Relaxed structures from a DFT study of interstitial H at the I2 stacking fault on (0001) in GaN (P63mc)

They can include metastable forms and reference structures, such as a clean host or a free molecule. Learned potentials proposed many of the starting structures, and made any amorphous part.

A guest at one site (Ga120HN120, charge +1), relaxed in r2SCAN:
241
Lattice="9.551 -5.5143 0 0 11.0286 0 -1.5918 -0.9191 25.9299" pbc="T T T"
Ga 4.779 -2.755 0.007
Ga 7.963 -2.756 0.006
Ga 0.004 0.003 0.006
Ga 3.186 0.002 0.007
Ga 6.37 0.001 0.006
Ga 1.595 2.759 0.007
Ga 4.779 2.759 0.007
Ga 7.963 2.759 0.006
Ga 0.003 5.516 0.007
Ga 3.186 5.516 0.006
Ga 6.371 5.517 0.006
Ga 1.595 8.275 0.006
N 4.777 -2.756 1.953
N 7.961 -2.757 1.952
N 0.002 0.001 1.952
N 3.185 0.001 1.952
N 6.369 0.001 1.952
N 1.593 2.758 1.952
N 4.777 2.758 1.952
N 7.96 2.758 1.952
N 0.001 5.515 1.953
N 3.185 5.515 1.952
N 6.368 5.515 1.952
N 1.593 8.273 1.952
Ga 6.369 -3.675 2.595
Ga 1.593 -0.918 2.595
Ga 4.777 -0.918 2.595
Ga 7.96 -0.918 2.594
Ga 0.001 1.839 2.595
Ga 3.185 1.839 2.595
Ga 6.369 1.839 2.594
Ga 1.593 4.596 2.595
Ga 4.776 4.596 2.594
Ga 7.96 4.596 2.594
Ga 0.001 7.353 2.595
Ga 3.185 7.353 2.594
N 6.367 -3.676 4.543
N 1.591 -0.919 4.544
N 4.775 -0.919 4.544
N 7.958 -0.919 4.544
N -0.001 1.838 4.544
N 3.183 1.838 4.544
N 6.367 1.838 4.543
N 1.591 4.595 4.544
N 4.775 4.595 4.543
N 7.958 4.595 4.543
N -0.001 7.352 4.543
N 3.183 7.352 4.544
Ga 4.775 -2.758 5.182
Ga 7.958 -2.758 5.182
Ga -0.001 -0.001 5.182
Ga 3.183 0 5.182
Ga 6.367 0 5.182
Ga 1.591 2.757 5.182
Ga 4.775 2.757 5.182
Ga 7.958 2.757 5.182
Ga -0.001 5.514 5.182
Ga 3.183 5.514 5.182
Ga 6.366 5.514 5.182
Ga 1.591 8.271 5.182
N 4.773 -2.759 7.134
N 7.956 -2.759 7.134
N -0.004 -0.002 7.134
N 3.181 -0.002 7.134
N 6.365 -0.002 7.134
N 1.589 2.756 7.134
N 4.773 2.756 7.134
N 7.956 2.755 7.134
N -0.003 5.513 7.134
N 3.181 5.513 7.134
N 6.364 5.513 7.134
N 1.589 8.27 7.134
Ga 6.364 -3.678 7.769
Ga 1.589 -0.921 7.767
Ga 4.773 -0.921 7.768
Ga 7.957 -0.921 7.769
Ga -0.003 1.837 7.767
Ga 3.181 1.837 7.768
Ga 6.365 1.836 7.769
Ga 1.589 4.594 7.768
Ga 4.773 4.594 7.769
Ga 7.955 4.593 7.768
Ga -0.003 7.351 7.769
Ga 3.181 7.352 7.769
N 6.363 -3.679 9.726
N 1.586 -0.922 9.723
N 4.772 -0.922 9.724
N 7.956 -0.923 9.724
N -0.005 1.835 9.723
N 3.179 1.836 9.724
N 6.363 1.835 9.725
N 1.587 4.594 9.724
N 4.77 4.593 9.725
N 7.951 4.591 9.723
N -0.005 7.35 9.726
N 3.179 7.352 9.724
Ga -0.009 -0.005 10.347
Ga 3.179 -0.004 10.349
Ga 1.586 2.756 10.349
Ga 4.771 -2.76 10.355
Ga 7.955 -2.76 10.355
Ga 6.365 -0.004 10.351
Ga 4.771 2.755 10.352
Ga 7.953 2.754 10.356
Ga -0.004 5.512 10.355
Ga 3.179 5.515 10.351
Ga 6.361 5.511 10.356
Ga 1.587 8.269 10.355
N 4.77 -2.76 12.317
N 7.954 -2.762 12.316
N -0.015 -0.009 12.307
N 3.177 -0.004 12.312
N 6.366 -0.006 12.313
N 1.584 2.754 12.312
N 4.769 2.753 12.315
N 7.95 2.753 12.318
N -0.005 5.512 12.317
N 3.177 5.516 12.313
N 6.359 5.509 12.318
N 1.585 8.27 12.316
Ga 7.95 -4.6 12.946
Ga 3.178 -1.843 12.946
Ga 6.363 -1.843 12.948
Ga 1.573 0.908 12.917
Ga 4.776 0.911 12.931
Ga 7.954 0.915 12.948
Ga -0.007 3.674 12.946
Ga 3.176 3.681 12.931
Ga 1.585 6.433 12.948
Ga 4.769 6.432 12.948
Ga -0.009 9.185 12.946
Ga 6.36 3.672 12.95
N 7.95 -4.601 14.909
N 3.178 -1.843 14.91
N 6.362 -1.842 14.91
N 1.557 0.899 14.888
N 4.766 0.91 14.901
N 7.951 0.914 14.912
N -0.007 3.674 14.91
N 3.171 3.672 14.901
N 6.356 3.67 14.917
N 1.585 6.431 14.91
N 4.767 6.429 14.912
N -0.01 9.186 14.909
Ga 3.139 1.812 15.407
Ga 6.361 -3.681 15.544
Ga 1.584 -0.935 15.535
Ga 4.771 -0.929 15.542
Ga 7.952 -0.922 15.548
Ga -0.018 1.84 15.535
Ga 6.364 1.83 15.543
Ga 1.58 4.597 15.542
Ga 4.767 4.597 15.543
Ga 7.951 4.591 15.548
Ga -0.007 7.35 15.544
Ga 3.177 7.348 15.548
H 4.152 2.398 17.15
N 6.379 -3.686 17.501
N 4.783 -0.953 17.503
N 1.612 -0.902 17.497
N 7.956 -0.917 17.505
N 0.024 1.848 17.497
N 6.353 1.83 17.511
N 3.3 1.906 17.457
N 1.566 4.619 17.503
N 4.762 4.587 17.511
N 7.958 4.595 17.505
N 3.184 7.349 17.505
N -0.003 7.368 17.501
Ga 7.963 -4.6 18.149
Ga 7.97 0.923 18.15
Ga 4.784 6.441 18.15
Ga -0.002 9.196 18.149
Ga 3.189 -1.852 18.156
Ga 6.384 -1.86 18.153
Ga 4.865 0.808 18.227
Ga 1.538 0.888 18.167
Ga -0.01 3.688 18.156
Ga 6.371 3.678 18.163
Ga 3.131 3.81 18.227
Ga 1.581 6.459 18.153
N 7.973 -4.591 20.095
N 3.191 -1.837 20.101
N 6.373 -1.838 20.1
N 1.616 0.933 20.081
N 4.787 0.91 20.131
N 7.965 0.925 20.098
N 0.004 3.682 20.101
N 3.181 3.691 20.131
N 6.372 3.679 20.106
N 1.595 6.439 20.1
N 4.783 6.436 20.098
N 0.01 9.2 20.095
Ga 6.377 -3.676 20.751
Ga 1.603 -0.92 20.75
Ga 4.782 -0.938 20.773
Ga 7.961 -0.914 20.752
Ga 0.005 1.849 20.75
Ga 3.198 1.846 20.76
Ga 6.385 1.846 20.765
Ga 1.579 4.611 20.773
Ga 4.791 4.607 20.765
Ga 7.968 4.601 20.75
Ga 0.005 7.361 20.751
Ga 3.189 7.352 20.752
N 6.374 -3.675 22.694
N 1.598 -0.912 22.69
N 4.781 -0.92 22.706
N 7.963 -0.916 22.695
N 0.009 1.84 22.69
N 3.19 1.842 22.695
N 6.373 1.841 22.702
N 1.593 4.601 22.706
N 4.781 4.599 22.702
N 7.964 4.599 22.693
N 0.005 7.358 22.694
N 3.188 7.355 22.695
Ga 7.965 -4.593 23.343
Ga 3.186 -1.837 23.348
Ga 6.375 -1.838 23.349
Ga 1.598 0.923 23.347
Ga 4.782 0.921 23.348
Ga 7.966 0.922 23.348
Ga 0.002 3.678 23.348
Ga 3.188 3.681 23.348
Ga 6.374 3.68 23.349
Ga 1.595 6.44 23.349
Ga 4.781 6.439 23.348
Ga 0.005 9.195 23.343
N 7.963 -4.593 25.287
N 3.185 -1.836 25.29
N 6.371 -1.837 25.291
N 1.595 0.921 25.289
N 4.779 0.921 25.29
N 7.963 0.921 25.291
N 0.002 3.677 25.29
N 3.187 3.678 25.29
N 6.371 3.679 25.291
N 1.595 6.436 25.291
N 4.779 6.436 25.291
N 0.004 9.193 25.287
